Relaxed surfaces of Mg13Zn7Sb4F4O28 (I-42m)

Miller indices refer to the conventional cell with roughly a = 8.6 Å, c = 17.2 Å. A slab's termination, or an adsorbate's site, needn't be the most stable one. Unless it was free, the lattice is the bulk crystal's, which may come from another functional.

A (001) slab (8 F, 26 Mg, 56 O, 8 Sb and 14 Zn atoms), relaxed in r2SCAN with the first 50 atoms held:
112
Lattice="8.591 0 0 0 8.591 0 0 0 30.0761" pbc="T T F"
O 3.329 1.048 11.496
Mg 5.328 0.957 11.48
O 1.048 3.329 11.496
Mg 7.634 3.263 11.48
Mg 0.957 5.328 11.48
O 7.543 5.262 11.496
O 5.262 7.543 11.496
Mg 3.263 7.634 11.48
Zn 0 0 12.493
Mg 4.295 4.295 12.493
Mg 3.263 0.957 13.506
O 5.262 1.048 13.489
Mg 0.957 3.263 13.506
O 7.543 3.329 13.489
O 1.048 5.262 13.489
Mg 7.634 5.328 13.506
O 3.329 7.543 13.489
Mg 5.328 7.634 13.506
O 1.152 1.152 13.703
F 3.215 3.215 13.651
F 5.376 5.376 13.651
O 7.439 7.439 13.703
Zn 6.413 2.178 14.448
Zn 2.178 6.413 14.448
O 3.084 1.159 15.629
O 1.159 3.084 15.629
O 7.432 5.507 15.629
O 5.507 7.432 15.629
O 7.654 0.937 15.704
Sb 1.116 1.116 15.671
Mg 3.226 3.226 15.66
Mg 5.365 5.365 15.66
Sb 7.475 7.475 15.671
O 0.937 7.654 15.704
O 5.289 3.302 15.815
O 3.302 5.289 15.815
Zn 4.295 0 16.727
Zn 0 4.295 16.727
O 0.994 0.994 17.639
O 7.597 7.597 17.639
Mg 7.522 1.069 17.794
O 5.455 1.212 17.826
O 7.379 3.136 17.826
Sb 5.411 3.18 17.783
O 3.359 3.359 17.75
O 5.232 5.232 17.75
Sb 3.18 5.411 17.783
O 1.212 5.455 17.826
O 3.136 7.379 17.826
Mg 1.069 7.522 17.794
O 3.155 1.269 7.111
O 1.269 3.155 7.111
O 7.322 5.436 7.111
O 5.436 7.322 7.111
Mg 1.076 1.076 7.193
O 5.188 3.403 7.181
O 3.403 5.188 7.181
Mg 7.515 7.515 7.193
O 7.642 0.949 7.34
O 0.949 7.642 7.34
Sb 3.176 3.176 7.375
Sb 5.415 5.415 7.375
Zn 4.295 0 8.203
Zn 0 4.295 8.203
O 0.958 0.958 9.295
Sb 7.477 1.113 9.259
O 5.495 1.153 9.33
O 7.437 3.096 9.33
O 3.319 3.319 9.284
O 5.272 5.272 9.284
O 1.153 5.495 9.33
O 3.096 7.437 9.33
Sb 1.113 7.477 9.259
O 7.633 7.633 9.295
Mg 5.392 3.198 9.361
Mg 3.198 5.392 9.361
Zn 2.119 2.119 10.578
Zn 6.472 6.472 10.578
O 7.438 1.153 11.246
O 1.153 7.438 11.246
F 5.392 3.198 11.357
F 3.198 5.392 11.357
Zn 2.125 2.125 18.992
Zn 6.466 6.466 18.992
F 7.512 1.079 19.846
O 5.496 3.095 19.757
O 3.095 5.496 19.757
F 1.079 7.512 19.846
O 3.243 0.937 19.914
Mg 5.222 1.023 19.889
O 0.937 3.243 19.914
Mg 7.568 3.369 19.889
Mg 1.023 5.222 19.889
O 7.654 5.348 19.914
Mg 3.369 7.568 19.889
O 5.348 7.654 19.914
Mg 0 0 21.039
Zn 4.295 4.295 21.284
Mg 3.245 1.164 21.893
Mg 1.164 3.245 21.893
Mg 7.427 5.346 21.893
Mg 5.346 7.427 21.893
O 5.267 0.897 22.025
O 7.694 3.324 22.025
O 0.897 5.267 22.025
O 3.324 7.694 22.025
F 1.121 1.121 22.08
O 3.099 3.099 22.117
O 5.492 5.492 22.117
F 7.469 7.469 22.08
Zn 6.324 2.267 22.346
Zn 2.267 6.324 22.346

A (100) slab (12 F, 39 Mg, 84 O, 12 Sb and 21 Zn atoms), relaxed in r2SCAN:
168
Lattice="8.591 0 0 0 16.9371 0 0 0 27.2664" pbc="T T F"
F 3.656 9.723 7.875
Zn 2.174 14.854 7.859
Zn 2.111 6.345 7.952
F 5.444 7.324 8.046
O 1.277 3.185 8.14
O 7.419 5.383 8.119
O 1.235 11.537 8.072
O 5.38 15.609 8.098
O 0.924 16.022 8.127
O 7.599 0.938 8.248
O 3.118 1.181 8.176
O 3.392 5.097 8.165
O 0.995 7.657 8.196
O 7.427 13.82 8.2
Mg 0.918 1.125 8.296
Mg 5.519 5.344 8.32
Mg 5.467 9.315 8.315
O 7.37 9.303 8.331
Mg 0.71 9.677 8.303
Mg 3.127 11.515 8.342
O 5.243 11.825 8.333
O 3.412 13.623 8.34
Mg 7.478 15.965 8.291
Sb 3.149 3.08 8.424
O 5.124 3.253 8.432
Mg 7.602 7.294 8.403
Sb 5.548 13.724 8.413
Zn 8.472 4.279 9.197
Zn 0.063 12.514 9.187
Zn 4.368 0.024 9.262
Mg 7.524 1.023 10.179
O 0.964 1.008 10.337
O 0.963 9.524 10.278
F 5.443 9.658 10.316
O 7.586 15.926 10.336
Mg 0.975 15.965 10.287
Sb 5.442 3.184 10.446
O 3.335 3.25 10.378
O 5.282 5.152 10.362
O 7.623 7.444 10.375
Mg 1.017 7.549 10.428
Mg 7.565 9.437 10.4
O 3.304 11.78 10.38
O 5.215 13.711 10.367
O 1.211 13.817 10.432
O 3.131 15.689 10.376
O 5.414 1.21 10.486
O 7.387 3.12 10.494
O 1.181 5.317 10.506
Mg 3.288 5.344 10.533
F 3.033 7.252 10.484
Mg 5.342 11.601 10.458
O 7.408 11.619 10.536
Sb 3.162 13.719 10.516
Zn 2.156 10.362 11.449
Zn 2.052 1.953 11.543
Zn 6.395 6.548 11.46
Zn 6.508 15.017 11.568
O 5.448 3.122 12.417
Sb 1.082 5.294 12.488
O 3.053 5.322 12.527
O 1.118 7.259 12.507
O 7.408 9.682 12.481
O 5.498 11.611 12.488
Sb 7.473 11.649 12.507
O 3.106 13.827 12.453
F 1.065 15.785 12.507
Mg 5.224 1.017 12.594
F 7.501 1.144 12.574
Mg 7.516 3.155 12.559
O 0.972 3.316 12.643
Mg 3.245 7.477 12.633
O 5.245 7.468 12.602
O 3.302 9.481 12.614
O 7.583 13.629 12.64
Mg 1.033 13.761 12.558
Mg 3.311 15.932 12.599
O 3.207 0.985 12.666
O 7.635 5.241 12.701
Mg 5.293 9.473 12.667
O 0.916 11.691 12.7
O 5.305 15.944 12.663
Mg 0.009 0 13.633
Zn 4.297 4.244 13.617
Zn 8.548 8.469 13.633
Zn 4.297 12.693 13.649
O 5.305 0.994 14.604
O 7.583 3.308 14.627
O 0.916 5.246 14.566
Mg 5.293 7.465 14.6
Mg 3.245 9.46 14.633
O 7.635 11.696 14.565
O 0.972 13.621 14.623
O 3.207 15.952 14.601
Mg 3.311 1.005 14.668
Mg 1.033 3.176 14.708
O 3.302 7.456 14.653
O 5.245 9.469 14.664
O 3.053 11.615 14.74
Mg 7.516 13.782 14.707
F 7.501 15.793 14.693
Mg 5.224 15.92 14.672
F 1.065 1.152 14.76
O 3.106 3.11 14.814
O 5.498 5.327 14.779
Sb 7.473 5.288 14.76
O 7.408 7.255 14.785
O 1.118 9.678 14.759
Sb 1.082 11.643 14.778
O 5.448 13.815 14.85
Zn 6.508 1.92 15.699
Zn 2.052 14.984 15.723
Zn 2.156 6.575 15.817
Zn 6.395 10.389 15.807
O 7.408 5.318 16.73
Mg 3.288 11.593 16.733
O 1.211 3.12 16.834
Sb 3.162 3.218 16.75
Mg 5.342 5.336 16.808
Mg 1.017 9.388 16.838
F 3.033 9.685 16.783
O 1.181 11.62 16.761
Sb 5.442 13.753 16.821
O 7.387 13.817 16.773
O 5.414 15.728 16.78
O 7.586 1.011 16.93
O 3.131 1.249 16.891
O 5.215 3.226 16.899
O 3.304 5.157 16.886
Mg 7.565 7.5 16.867
O 7.623 9.493 16.891
O 5.282 11.785 16.904
O 3.335 13.687 16.888
O 0.964 15.929 16.93
Mg 0.975 0.972 16.979
F 5.443 7.279 16.95
O 0.963 7.413 16.989
Mg 7.524 15.914 17.087
Zn 4.368 16.913 18.004
Zn 0.063 4.423 18.08
Zn 8.472 12.658 18.069
O 5.124 13.684 18.835
Sb 3.149 13.857 18.843
Sb 5.548 3.213 18.854
O 3.412 3.314 18.927
O 5.243 5.113 18.934
Mg 3.127 5.422 18.925
O 7.37 7.634 18.936
Mg 7.602 9.643 18.864
Mg 5.519 11.593 18.947
Mg 7.478 0.972 18.975
Mg 0.71 7.26 18.963
Mg 5.467 7.622 18.952
Mg 0.918 15.812 18.97
O 7.599 15.999 19.019
O 0.924 0.916 19.14
O 7.427 3.117 19.066
O 0.995 9.28 19.07
O 7.419 11.554 19.148
O 3.392 11.84 19.101
O 1.277 13.752 19.126
O 3.118 15.756 19.091
O 5.38 1.328 19.168
O 1.235 5.4 19.195
F 5.444 9.613 19.22
Zn 2.111 10.592 19.314
Zn 2.174 2.083 19.407
F 3.656 7.215 19.392

A (112) slab (12 F, 39 Mg, 84 O, 12 Sb and 21 Zn atoms), relaxed in r2SCAN with the first 83 atoms held:
168
Lattice="10.422 0 0 0 12.1495 0 0 0 30.3741" pbc="T T F"
O 10.244 0 11.977
O 5.09 2.98 12.042
O -0.001 3.074 12.05
O 10.381 6.075 11.976
O -0.001 9.075 12.05
O 5.09 9.169 12.042
O 7.68 1.361 12.101
F 2.399 1.528 12.096
O 2.357 4.445 12.066
O 2.357 7.704 12.066
F 2.399 10.622 12.096
O 7.68 10.788 12.101
F 5.172 0 12.205
O 7.637 4.714 12.161
O 5.273 6.075 12.153
O 7.637 7.436 12.161
Mg 3.34 0 12.771
Zn 8.551 3.037 12.771
Zn 3.34 6.075 12.771
Zn 8.551 9.112 12.771
Sb 6.842 6.075 13.342
Mg 6.795 0 13.389
Mg 1.567 3.091 13.506
Mg 1.567 9.058 13.506
Zn 4.929 2.995 13.911
Zn 4.929 9.155 13.911
Zn 0.006 0 14.066
Zn 10.379 6.075 14.135
O 0.794 1.613 14.612
O 5.95 4.75 14.643
O 8.341 6.075 14.629
O 5.95 7.399 14.643
O 0.794 10.537 14.612
F 3.391 0 14.688
O 6.04 1.406 14.708
O 3.21 2.98 14.663
O 0.727 4.462 14.705
O 0.727 7.688 14.705
O 3.21 9.169 14.663
O 6.04 10.744 14.708
O 8.384 0 14.759
O 8.467 3 14.774
O 3.374 6.075 14.801
O 8.467 9.149 14.774
Mg 5.033 0 15.846
Mg 10.349 2.984 15.792
Mg 2.425 4.444 15.786
Mg 2.425 7.706 15.786
Mg 10.349 9.166 15.792
Mg 2.362 1.631 15.874
Sb 7.639 1.578 15.855
Mg 7.648 4.563 15.861
Sb 5.003 6.075 15.906
Mg 7.648 7.587 15.861
Mg 2.362 10.519 15.874
Sb 7.639 10.572 15.855
O 6.84 0 16.912
O 6.703 6.075 16.913
O 9.238 1.629 17.002
O 6.88 3 16.986
O 1.55 3.095 16.978
F 9.28 4.547 17.032
O 4.14 4.714 17.037
O 4.14 7.436 17.037
F 9.28 7.603 17.032
O 1.55 9.055 16.978
O 6.88 9.149 16.986
O 9.238 10.52 17.002
O 1.733 0 17.089
O 4.096 1.361 17.097
F 1.631 6.075 17.141
O 4.096 10.788 17.097
Zn 10.222 0 17.707
Zn 5.011 3.037 17.707
Mg 10.222 6.075 17.707
Zn 5.011 9.112 17.707
Sb 3.302 0 18.278
Mg 3.255 6.075 18.325
Mg 8.448 2.984 18.442
Mg 8.448 9.166 18.442
Zn 1.388 3.08 18.847
Zn 1.388 9.07 18.847
Zn 6.888 6.075 19.002
F 5.821 4.492 7.237
F 5.821 7.657 7.237
F 8.551 6.075 7.383
Mg 6.674 6.075 7.82
Mg 5.178 3.223 8.547
Mg 10.037 6.075 8.533
Mg 5.178 8.926 8.547
Zn 3.601 0 9.396
O 4.378 1.689 9.539
O 4.378 10.461 9.539
Zn 8.538 2.954 9.601
Zn 3.408 6.075 9.588
Zn 8.538 9.195 9.601
O 6.732 3.181 9.697
O 4.297 4.486 9.721
O 1.392 6.075 9.697
O 4.297 7.663 9.721
O 6.732 8.968 9.697
O 1.814 0 9.847
O 9.466 1.389 9.786
O 9.526 4.657 9.782
F 6.876 6.075 9.787
O 9.526 7.492 9.782
O 9.466 10.76 9.786
O 1.609 3.115 9.872
O 1.609 9.034 9.872
O 6.869 0 9.974
Mg 0.799 1.445 10.708
Mg 0.799 10.704 10.708
Mg 6.025 1.613 10.82
Mg 3.427 3.026 10.82
Mg 3.427 9.123 10.82
Mg 6.025 10.537 10.82
Sb 8.583 0 10.877
Sb 0.763 4.453 10.918
Mg 8.551 6.075 10.947
Sb 0.763 7.696 10.918
Mg 5.88 4.457 10.983
Mg 5.88 7.692 10.983
Zn 6.805 0 19.106
O 2.369 1.328 19.53
O 7.71 4.49 19.527
O 7.71 7.659 19.527
O 2.369 10.821 19.53
O 4.808 0 19.586
O 10.104 3.128 19.601
O 2.502 4.652 19.649
F 10.283 6.075 19.642
O 2.502 7.497 19.649
O 10.104 9.022 19.601
O 7.604 1.613 19.673
O 4.943 3.038 19.743
O 4.857 6.075 19.666
O 4.943 9.112 19.743
O 7.604 10.536 19.673
O 10.206 0 19.753
Mg 9.333 1.653 20.73
Mg 6.816 3.157 20.71
Mg 6.816 8.992 20.71
Mg 9.333 10.497 20.73
Mg 3.988 1.527 20.778
Sb 4.115 4.498 20.84
Mg 9.257 4.467 20.797
Mg 1.538 6.075 20.788
Sb 4.115 7.652 20.84
Mg 9.257 7.683 20.797
Mg 3.988 10.623 20.778
Sb 1.423 0 20.903
O 3.157 0 21.761
O 8.422 3.008 21.816
O 3.319 6.075 21.811
O 8.422 9.141 21.816
O 0.561 1.416 21.894
O 3.291 3.07 21.872
O 5.763 4.464 21.861
O 5.763 7.686 21.861
O 3.291 9.08 21.872
O 0.561 10.733 21.894
Zn 6.714 6.075 22.039
O 8.634 6.075 22.037
Zn 1.412 3.052 22.058
O 0.549 4.76 22.069
O 0.549 7.389 22.069
Zn 1.412 9.097 22.058
Sb 10.148 6.075 23.28

A (110) slab (8 F, 26 Mg, 56 O, 8 Sb and 14 Zn atoms), relaxed in r2SCAN with the first 44 atoms held:
112
Lattice="10.422 0 0 -3.3404 9.8722 0 0 0 26.5916" pbc="T T F"
Zn 5.211 0 11.725
Zn 8.834 1.139 11.683
O 0.13 1.891 11.668
O 5.295 2.002 11.688
Mg 3.413 3.02 11.671
O 6.882 4.214 11.688
Zn -1.67 4.936 11.725
Mg 5.315 5.671 11.671
O 5.332 9.143 11.668
Mg 1.774 0.735 11.779
O 1.791 4.206 11.782
Zn 1.953 6.075 11.768
O 3.671 6.828 11.782
O -1.586 6.939 11.762
Mg 6.954 7.956 11.779
O 0.001 9.15 11.762
O 2.614 1.934 13.15
Mg 0.916 3.015 13.132
O 6.088 6.777 13.15
Mg 4.519 8.038 13.132
O -2.357 9.167 13.133
F 4.482 4.261 13.235
Sb -0.758 8.02 13.185
Mg 6.115 3.09 13.251
O 7.813 1.872 13.438
O -0.799 4.266 13.401
O 0.841 6.873 13.357
O 2.785 9.262 13.401
Zn 0 0 14.763
Sb 6.92 0.571 14.763
Zn 3.383 1.363 14.763
O 5.421 1.857 14.763
O -0.034 2.029 14.763
Sb 8.759 3.134 14.763
O 7.06 4.142 14.763
F 1.709 4.37 14.763
Mg 3.541 4.936 14.763
Mg 0.086 5.554 14.763
Zn 6.875 6.23 14.763
O -1.503 6.924 14.763
F 3.49 6.853 14.763
Mg 1.848 8.011 14.763
O 0.041 9.077 14.763
O 5.149 9.254 14.763
O 0.787 6.911 7.337
F -2.401 9.198 7.303
O -0.877 4.38 7.379
Mg -0.872 8.102 7.367
O 2.651 9.299 7.379
Sb 0.084 5.469 8.579
Sb 1.928 8.039 8.579
O -1.497 6.811 8.728
O 0.15 9.107 8.728
Mg 10.396 0.019 8.77
Mg 6.841 0.55 8.755
F -0.155 1.898 8.778
O 5.373 1.915 8.805
Mg 8.753 3.216 8.755
O 6.99 4.169 8.805
O 1.658 4.338 8.754
O 3.504 6.911 8.754
F 5.234 9.41 8.778
Zn 3.717 1.102 9.131
Zn 7.229 5.998 9.131
Zn 3.316 5.097 9.204
O 7.755 1.913 10.029
O 0.942 6.8 9.974
O -0.706 4.397 10.109
O 2.691 9.131 10.109
Mg 0.938 3.087 10.228
Sb 6.131 3.078 10.169
Mg -0.712 7.987 10.211
Mg 4.458 7.994 10.228
O 2.512 1.846 10.306
O 6.139 6.901 10.306
F -2.388 9.189 10.302
O 4.515 4.237 10.411
O 7.8 1.881 16.097
O -0.781 4.263 16.121
O 2.793 9.246 16.121
Mg 6.062 3.128 16.235
O 0.855 6.863 16.179
F 4.417 4.308 16.342
O 2.665 1.991 16.418
Mg 0.924 3.012 16.403
O 6.049 6.71 16.418
Sb -0.77 8.029 16.375
Mg 4.524 8.032 16.403
O -2.382 9.185 16.458
Zn 4.909 0.238 17.335
Zn 8.43 5.146 17.335
Zn 1.991 6.048 17.612
O -1.627 6.918 17.703
O 0.007 9.196 17.703
Mg 1.846 0.742 17.777
O 5.329 2.004 17.792
O 6.891 4.182 17.792
Mg 6.971 7.886 17.777
Zn 8.791 1.17 17.868
O 0.093 1.9 17.867
O 1.675 4.249 17.925
O 3.594 6.924 17.925
O 5.312 9.175 17.867
Mg 3.423 3.017 18.032
Mg 5.321 5.663 18.032
Mg 0.996 2.928 19.203
Sb 6.236 3.003 19.229
O 4.652 4.139 19.239
Mg 4.627 7.99 19.203
O 2.494 1.828 19.272
O 6.15 6.924 19.272
O 7.778 1.897 19.443
